Relaxed structures: Pm-3m LaPd3(100) on F-43m GaP(110)

6 cells of LaPd3(100) on 5 of GaP(110), with [012] along [1-11]; the film is strained by +2.7% and −3.2% in the plane and +0.4% along its normal. The learned potential PET-MAD placed the film on the substrate, for up to three pairs of terminations. DFT then relaxed up to 6 Å on each side of the interface, with the rest of the substrate held and the rest of the film rigid, and the same atoms of each slab alone.

The interface (50 Ga, 18 La, 50 P and 54 Pd atoms), relaxed in r2SCAN+rVV10:
172
Lattice="-7.6854 5.4344 0 -3.8427 -10.8689 0 0 0 43.2" pbc="T T F"
P -3.849 -9.667 6.611
P -7.692 -4.232 6.611
P -3.849 -4.232 6.611
P -7.692 1.202 6.611
P -3.849 1.202 6.611
Ga -5.77 -8.53 7.211
Ga -9.613 -3.096 7.211
Ga -5.77 -3.096 7.211
Ga -1.927 -3.096 7.211
Ga -5.77 2.338 7.211
P -5.766 -6.791 8.746
Ga -7.686 -5.433 8.66
Ga -3.843 -5.433 8.66
P -9.609 -1.357 8.746
P -5.766 -1.357 8.746
P -1.924 -1.357 8.746
Ga -7.686 0.001 8.66
Ga -3.843 0.001 8.66
Ga 0 0.001 8.66
P -5.766 4.078 8.746
P -3.843 -9.533 10.638
P -7.686 -4.099 10.638
P -3.843 -4.099 10.638
P -7.686 1.336 10.638
P -3.843 1.336 10.638
Ga -5.763 -8.165 10.675
Ga -9.606 -2.731 10.675
Ga -5.763 -2.731 10.675
Ga -1.92 -2.731 10.675
Ga -5.763 2.704 10.675
P -5.764 -6.793 12.574
Ga -7.685 -5.434 12.574
Ga -3.843 -5.434 12.574
P -9.607 -1.359 12.574
P -5.764 -1.359 12.574
P -1.921 -1.359 12.574
Ga -7.685 0 12.574
Ga -3.843 0 12.574
Ga 0 0 12.574
P -5.764 4.076 12.574
P -3.843 -9.51 14.495
Ga -5.764 -8.152 14.495
P -7.685 -4.076 14.495
P -3.843 -4.076 14.495
Ga -9.607 -2.717 14.495
Ga -5.764 -2.717 14.495
Ga -1.921 -2.717 14.495
P -7.685 1.359 14.495
P -3.843 1.359 14.495
Ga -5.764 2.717 14.495
P -5.764 -6.793 16.416
Ga -7.685 -5.434 16.416
Ga -3.843 -5.434 16.416
P -9.607 -1.359 16.416
P -5.764 -1.359 16.416
P -1.921 -1.359 16.416
Ga -7.685 0 16.416
Ga -3.843 0 16.416
Ga 0 0 16.416
P -5.764 4.076 16.416
P -3.843 -9.51 18.338
Ga -5.764 -8.152 18.338
P -7.685 -4.076 18.338
P -3.843 -4.076 18.338
Ga -9.607 -2.717 18.338
Ga -5.764 -2.717 18.338
Ga -1.921 -2.717 18.338
P -7.685 1.359 18.338
P -3.843 1.359 18.338
Ga -5.764 2.717 18.338
P -9.607 -1.324 20.233
P -5.753 -1.335 20.21
Ga -7.672 0.005 20.239
Ga -3.831 -0.016 20.215
Ga -7.676 5.38 20.211
P -5.767 -6.808 20.315
Ga -7.696 -5.464 20.262
Ga -3.86 -5.44 20.283
P -1.924 -1.382 20.252
P -5.762 4.042 20.328
P -3.809 -9.499 22.062
P -7.664 -4.002 22.107
Ga -1.94 -2.784 22.145
Ga -9.607 -2.673 22.136
Ga -5.699 -2.697 22.092
P -3.869 1.349 22.097
Ga -5.779 -8.206 22.235
P -3.86 -4.13 22.245
P -7.685 1.344 22.151
Ga -5.775 2.714 22.327
Ga -3.915 -10.652 24.041
P -1.938 -1.428 24.028
Ga -7.639 -0.071 24.013
Ga -3.782 0.034 24.014
P -5.763 -1.471 24.1
P -9.654 -1.494 24.186
Ga -7.649 -4.458 24.386
P -5.78 -7.842 24.617
Ga -3.923 -4.606 24.612
P -5.788 3.312 24.699
Pd -3.887 -6.914 25.585
Pd -9.564 -5.366 25.602
Pd -3.857 2.142 25.567
Pd -5.859 -3.308 25.68
Pd -2.95 -2.613 25.84
Pd -9.338 0.24 25.815
Pd -6.684 1.458 25.82
Pd -8.012 3.875 25.756
Pd -6.616 -6.085 25.921
Pd -8.697 -2.725 25.896
Pd -4.862 -9.536 25.985
Pd -4.913 -0.586 26.194
La -8.746 -7.071 27.944
La -4.705 -5.075 27.965
Pd -7.684 -4.331 28.031
La -10.585 -3.356 28.037
La -6.904 -1.525 27.987
La -2.821 0.221 27.987
La -8.668 2.112 28.023
Pd -5.792 -7.834 28.141
Pd -7.68 4.864 28.292
Pd -3.96 -2.392 28.355
Pd -9.663 -0.668 28.351
Pd -5.727 1.109 28.352
Pd -6.755 -6.067 30.117
Pd -4.847 -9.658 30.186
Pd -3.917 -6.968 30.178
Pd -9.57 -5.181 30.155
Pd -2.916 -4.239 30.212
Pd -5.861 -3.37 30.161
Pd -8.652 -2.502 30.18
Pd -1.932 -1.534 30.2
Pd -7.728 0.27 30.206
Pd -3.821 2.093 30.166
Pd -6.743 2.985 30.188
Pd -4.839 -0.639 30.25
Pd -5.791 -7.881 32.273
La -8.675 -6.976 32.26
La -4.832 -5.164 32.26
Pd -7.712 -4.258 32.273
La -10.596 -3.353 32.26
Pd -3.869 -2.447 32.273
La -6.753 -1.541 32.26
Pd -9.633 -0.635 32.273
La -2.911 0.27 32.26
Pd -5.791 1.176 32.273
La -8.675 2.082 32.26
Pd -7.712 4.799 32.273
Pd -4.826 -9.692 34.381
Pd -3.865 -6.972 34.406
Pd -6.748 -6.069 34.381
Pd -9.629 -5.161 34.406
Pd -2.905 -4.257 34.381
Pd -5.786 -3.349 34.406
Pd -8.669 -2.446 34.381
Pd -1.944 -1.538 34.406
Pd -4.826 -0.634 34.381
Pd -7.708 0.274 34.406
Pd -3.865 2.085 34.406
Pd -6.748 2.989 34.381
Pd -5.786 -7.881 36.22
Pd -7.707 -4.258 36.22
Pd -3.864 -2.446 36.22
Pd -9.628 -0.635 36.22
Pd -5.786 1.177 36.22
Pd -7.707 4.8 36.22
La -8.668 -6.972 36.61
La -4.825 -5.161 36.61
La -10.589 -3.349 36.61
La -6.747 -1.538 36.61
La -2.904 0.274 36.61
La -8.668 2.085 36.61

The strained slab of Pm-3m LaPd3(100) alone (18 La and 54 Pd atoms), relaxed in r2SCAN+rVV10:
72
Lattice="-7.6854 5.4344 0 -3.8427 -10.8689 0 0 0 24" pbc="T T F"
Pd -3.173 -2.881 6.697
Pd -9.211 0.142 6.658
Pd -6.499 1.548 6.696
Pd -8.143 3.966 6.659
Pd -4.79 -9.591 6.814
Pd -3.772 -6.965 6.849
Pd -6.756 -6.101 6.843
Pd -9.737 -5.232 6.849
Pd -5.968 -3.333 6.782
Pd -8.723 -2.605 6.815
Pd -3.704 2.001 6.783
Pd -4.835 -0.666 6.864
La -8.741 -7.083 8.63
La -4.772 -5.117 8.63
La -6.882 -1.467 8.638
La -2.787 0.135 8.637
La -8.677 2.052 8.623
La -10.599 -3.383 8.84
Pd -5.799 -7.897 8.883
Pd -7.713 -4.303 8.883
Pd -9.689 -0.682 9.125
Pd -5.706 1.093 9.149
Pd -7.665 4.786 9.127
Pd -3.962 -2.424 9.15
Pd -6.756 -6.1 10.901
Pd -5.865 -3.391 10.932
Pd -3.804 2.06 10.932
Pd -4.871 -9.698 10.971
Pd -3.947 -6.985 10.96
Pd -9.564 -5.215 10.96
Pd -2.921 -4.27 10.974
Pd -8.642 -2.502 10.97
Pd -1.927 -1.582 10.957
Pd -4.835 -0.666 11.023
Pd -7.742 0.251 10.957
Pd -6.749 2.938 10.974
Pd -5.794 -7.912 13.017
La -8.679 -7.006 13.004
La -4.836 -5.195 13.004
Pd -7.716 -4.289 13.017
La -10.6 -3.383 13.004
Pd -3.873 -2.477 13.017
La -6.757 -1.572 13.004
Pd -9.637 -0.666 13.017
La -2.914 0.24 13.004
Pd -5.794 1.146 13.017
La -8.678 2.051 13.004
Pd -7.716 4.769 13.017
Pd -4.83 -9.722 15.125
Pd -6.751 -6.099 15.125
Pd -2.909 -4.288 15.125
Pd -8.673 -2.476 15.125
Pd -4.83 -0.665 15.125
Pd -6.751 2.958 15.125
Pd -3.869 -7.003 15.15
Pd -9.633 -5.191 15.15
Pd -5.79 -3.38 15.15
Pd -1.947 -1.568 15.15
Pd -7.711 0.243 15.15
Pd -3.869 2.055 15.15
Pd -5.789 -7.911 16.964
Pd -7.711 -4.288 16.964
Pd -3.868 -2.477 16.964
Pd -9.632 -0.665 16.964
Pd -5.789 1.146 16.964
Pd -7.711 4.769 16.964
La -8.672 -7.003 17.353
La -4.829 -5.191 17.353
La -10.593 -3.38 17.353
La -6.75 -1.568 17.353
La -2.908 0.243 17.353
La -8.672 2.055 17.353

The interface (50 Ga, 18 La, 50 P and 54 Pd atoms), relaxed in r2SCAN+rVV10:
172
Lattice="-7.6854 5.4344 0 -3.8427 -10.8689 0 0 0 43.2" pbc="T T F"
P -3.849 -9.667 6.516
P -7.692 -4.232 6.516
P -3.849 -4.232 6.516
P -7.692 1.202 6.516
P -3.849 1.202 6.516
Ga -5.77 -8.53 7.116
Ga -9.613 -3.096 7.116
Ga -5.77 -3.096 7.116
Ga -1.927 -3.096 7.116
Ga -5.77 2.338 7.116
Ga -7.686 -5.433 8.565
Ga -3.843 -5.433 8.565
Ga -7.686 0.001 8.565
Ga -3.843 0.001 8.565
Ga 0 0.001 8.565
P -5.766 -6.791 8.651
P -9.609 -1.357 8.651
P -5.766 -1.357 8.651
P -1.924 -1.357 8.651
P -5.766 4.078 8.651
P -3.843 -9.533 10.543
P -7.686 -4.099 10.543
P -3.843 -4.099 10.543
P -7.686 1.336 10.543
P -3.843 1.336 10.543
Ga -5.763 -8.165 10.58
Ga -9.606 -2.731 10.58
Ga -5.763 -2.731 10.58
Ga -1.92 -2.731 10.58
Ga -5.763 2.704 10.58
P -5.764 -6.793 12.478
Ga -7.685 -5.434 12.478
Ga -3.843 -5.434 12.478
P -9.607 -1.359 12.478
P -5.764 -1.359 12.478
P -1.921 -1.359 12.478
Ga -7.685 0 12.478
Ga -3.843 0 12.478
Ga 0 0 12.478
P -5.764 4.076 12.478
P -3.843 -9.51 14.4
Ga -5.764 -8.152 14.4
P -7.685 -4.076 14.4
P -3.843 -4.076 14.4
Ga -9.607 -2.717 14.4
Ga -5.764 -2.717 14.4
Ga -1.921 -2.717 14.4
P -7.685 1.359 14.4
P -3.843 1.359 14.4
Ga -5.764 2.717 14.4
P -5.764 -6.793 16.321
Ga -7.685 -5.434 16.321
Ga -3.843 -5.434 16.321
P -9.607 -1.359 16.321
P -5.764 -1.359 16.321
P -1.921 -1.359 16.321
Ga -7.685 0 16.321
Ga -3.843 0 16.321
Ga 0 0 16.321
P -5.764 4.076 16.321
P -3.843 -9.51 18.243
Ga -5.764 -8.152 18.243
P -7.685 -4.076 18.243
P -3.843 -4.076 18.243
Ga -9.607 -2.717 18.243
Ga -5.764 -2.717 18.243
Ga -1.921 -2.717 18.243
P -7.685 1.359 18.243
P -3.843 1.359 18.243
Ga -5.764 2.717 18.243
Ga -7.665 -5.492 20.081
P -9.618 -1.282 20.064
Ga -7.694 5.386 20.145
P -5.736 -6.822 20.188
Ga -3.859 -5.37 20.226
P -5.776 -1.358 20.198
P -1.939 -1.373 20.177
Ga -7.677 0.036 20.191
Ga -3.849 -0.009 20.175
P -5.755 4.039 20.198
Ga -9.651 -2.748 21.833
P -7.693 -4.029 21.927
P -3.815 -9.556 22.056
Ga -5.771 -8.237 22.095
P -7.713 1.384 22.126
Ga -5.761 2.657 22.145
P -3.847 -3.995 22.211
Ga -5.789 -2.645 22.192
Ga -1.895 -2.621 22.185
P -3.86 1.27 22.16
Ga -7.718 -5.875 23.23
P -9.57 -1.473 23.693
Ga -3.784 -5.616 23.943
P -5.786 -6.788 24.02
P -1.799 -1.233 24.133
Ga -3.856 -0.064 24.136
Ga -11.195 -5.066 24.191
P -5.998 -1.432 24.214
Ga -7.987 0.211 24.155
P -5.65 3.894 24.198
La -3.782 -3.134 26.036
La -5.775 -8.764 26.232
La -7.715 -5.03 26.242
Pd -4.8 -5.912 26.34
Pd -6.677 -2.367 26.423
La -9.668 -1.568 26.444
Pd -4.833 3.108 26.399
Pd -2.931 -0.499 26.538
La -5.836 0.426 26.498
Pd -8.669 1.142 26.495
La -7.719 3.82 26.452
Pd -10.653 -4.274 26.553
Pd -6.727 -6.877 28.302
Pd -5.758 -4.178 28.346
Pd -3.963 -7.806 28.436
Pd -2.995 -5.061 28.385
Pd -8.597 -3.326 28.421
Pd -1.998 -2.413 28.42
Pd -4.791 -1.492 28.44
Pd -9.575 -6.023 28.465
Pd -7.689 -0.6 28.517
Pd -1.029 0.327 28.488
Pd -3.867 1.306 28.46
Pd -6.747 2.15 28.571
Pd -4.843 -5.999 30.527
La -7.69 -5.116 30.545
Pd -10.59 -4.188 30.499
Pd -6.749 -2.399 30.538
Pd -2.917 -0.568 30.54
Pd -8.698 1.237 30.524
La -5.817 -8.698 30.573
La -3.884 -3.299 30.56
La -9.656 -1.476 30.562
La -5.777 0.311 30.618
Pd -4.838 3.052 30.56
La -7.736 3.977 30.609
Pd -3.877 -7.819 32.622
Pd -6.757 -6.912 32.62
Pd -9.641 -6.007 32.622
Pd -2.915 -5.1 32.62
Pd -5.798 -4.196 32.622
Pd -8.679 -3.289 32.62
Pd -1.955 -2.384 32.622
Pd -4.836 -1.477 32.62
Pd -7.719 -0.573 32.622
Pd -0.993 0.334 32.62
Pd -3.877 1.239 32.622
Pd -6.757 2.146 32.62
Pd -4.837 -6.008 34.684
Pd -10.601 -4.196 34.684
Pd -6.758 -2.385 34.684
Pd -2.915 -0.573 34.684
Pd -8.679 1.238 34.684
Pd -4.837 3.05 34.684
La -5.795 -8.725 34.787
La -7.717 -5.102 34.787
La -3.874 -3.291 34.787
La -9.638 -1.479 34.787
La -5.795 0.332 34.787
La -7.717 3.955 34.787
Pd -3.877 -7.821 36.709
Pd -6.758 -6.914 36.723
Pd -9.641 -6.01 36.709
Pd -2.916 -5.103 36.723
Pd -5.798 -4.198 36.709
Pd -8.68 -3.291 36.723
Pd -1.956 -2.387 36.709
Pd -4.837 -1.48 36.723
Pd -7.72 -0.575 36.709
Pd -0.994 0.332 36.723
Pd -3.877 1.236 36.709
Pd -6.758 2.143 36.723

The strained slab of Pm-3m LaPd3(100) alone (18 La and 54 Pd atoms), relaxed in r2SCAN+rVV10:
72
Lattice="-7.6854 5.4344 0 -3.8427 -10.8689 0 0 0 24" pbc="T T F"
La -5.801 -8.715 6.782
La -7.722 -5.092 6.782
La -3.88 -3.28 6.782
La -9.644 -1.469 6.782
La -5.801 0.343 6.782
La -7.722 3.966 6.782
Pd -4.84 -5.998 7.159
Pd -10.604 -4.186 7.159
Pd -6.761 -2.375 7.159
Pd -2.919 -0.563 7.159
Pd -8.683 1.248 7.159
Pd -4.84 3.06 7.159
Pd -3.879 -7.809 8.993
Pd -6.762 -6.903 8.972
Pd -9.643 -5.997 8.993
Pd -2.919 -5.092 8.972
Pd -5.8 -4.186 8.993
Pd -8.683 -3.28 8.972
Pd -1.958 -2.375 8.993
Pd -4.84 -1.469 8.972
Pd -7.722 -0.563 8.993
Pd -0.998 0.343 8.972
Pd -3.879 1.248 8.993
Pd -6.762 2.154 8.972
La -5.801 -8.714 11.096
Pd -4.84 -5.997 11.081
La -7.723 -5.091 11.096
Pd -10.604 -4.185 11.081
La -3.88 -3.28 11.096
Pd -6.762 -2.374 11.081
La -9.644 -1.468 11.096
Pd -2.919 -0.562 11.081
La -5.801 0.343 11.096
Pd -8.683 1.249 11.081
Pd -4.84 3.061 11.081
La -7.723 3.966 11.096
Pd -3.88 -7.808 13.153
Pd -6.761 -6.901 13.152
Pd -9.644 -5.997 13.153
Pd -2.918 -5.09 13.152
Pd -5.802 -4.185 13.153
Pd -8.682 -3.278 13.152
Pd -1.959 -2.374 13.153
Pd -4.839 -1.467 13.152
Pd -7.723 -0.562 13.153
Pd -0.997 0.345 13.152
Pd -3.88 1.249 13.153
Pd -6.761 2.156 13.152
Pd -4.84 -5.997 15.216
Pd -10.604 -4.186 15.216
Pd -6.761 -2.374 15.216
Pd -2.919 -0.563 15.216
Pd -8.683 1.249 15.216
Pd -4.84 3.06 15.216
La -5.799 -8.715 15.318
La -7.72 -5.092 15.318
La -3.878 -3.28 15.318
La -9.642 -1.469 15.318
La -5.799 0.342 15.318
La -7.72 3.965 15.318
Pd -3.88 -7.811 17.241
Pd -9.645 -6 17.241
Pd -5.802 -4.188 17.241
Pd -1.959 -2.377 17.241
Pd -7.723 -0.565 17.241
Pd -3.88 1.246 17.241
Pd -6.762 -6.904 17.254
Pd -2.919 -5.092 17.254
Pd -8.683 -3.281 17.254
Pd -4.841 -1.469 17.254
Pd -0.998 0.342 17.254
Pd -6.762 2.154 17.254
